Crystal record: Y3AuZn2Al2Ga (Amm2)

This crystal was modelled from Y3NiZn2Al3 (P-62m; itself a constructed crystal) by replacing Ni by Au, then replacing 33.3% of the Al by Ga in an ordered pattern.

VASP relaxed the cell in r2SCAN, with PBE PAW potentials (Al, Zn, Ga_d, Y_sv, Au), a 450 eV cutoff, Gaussian smearing of 0.1 eV. That geometry also served for LDA (GPAW). A copy was also relaxed with PBEsol (VASP) and the machine-learned potential MACE-MPA-0.

Computing times, on virtual CPUs of a shared Intel Xeon server
Method | k-points | One run
r2SCAN (VASP) | 5×5×8 | not given
r2SCAN (GPAW) | 5×5×8 | 2.3 min on 8 CPUs
PBEsol (VASP) | 5×5×8 | not given
LDA (GPAW) | 5×5×8 | 2.8 min on 2 CPUs
MACE-MPA-0 | n/a | under 1 s on 1 CPU
One run is the wall time to compute the 9-atom cell from scratch, at fixed geometry with those k-points, plus any analysis of its bands, orbitals and charges, which differs between methods.

The density of states is a broadened average over interpolated bands, and can be 20% or more from the value at the Fermi level itself.

The crystal is orthorhombic (Amm2). Its primitive cell in POSCAR format:
Y3AuZn2Al2Ga
1.0
0 6.0903 3.5163
0 -6.0741 3.4881
4.262 0 0
Ga Al Au Zn Y
1 2 1 2 3
Direct
0.75 0 0.5
0.2408 0.2392 0.5
0.0015 0.7608 0.5
0.0078 0 0
0.3293 0.6622 0.5
0.6671 0.3378 0.5
0.4251 0 0
0.5799 0.5813 0
0.9985 0.4187 0

Method | Formation energy (eV/atom) | Volume per atom (Å³) | Bulk modulus (GPa) | Density of states within 0.4 eV of E_F (states/eV per atom)
r2SCAN | −0.664 | 20.17 | n/a | 0.44
PBEsol | −0.625 | 19.66 | n/a | 0.49
MACE-MPA-0 | −0.597 | 20.66 | 79 | n/a
LDA | n/a | n/a | n/a | 0.50

It has no band gap in r2SCAN.

At 0 K, MACE-MPA-0 finds no imaginary vibration in a supercell of 18 atoms.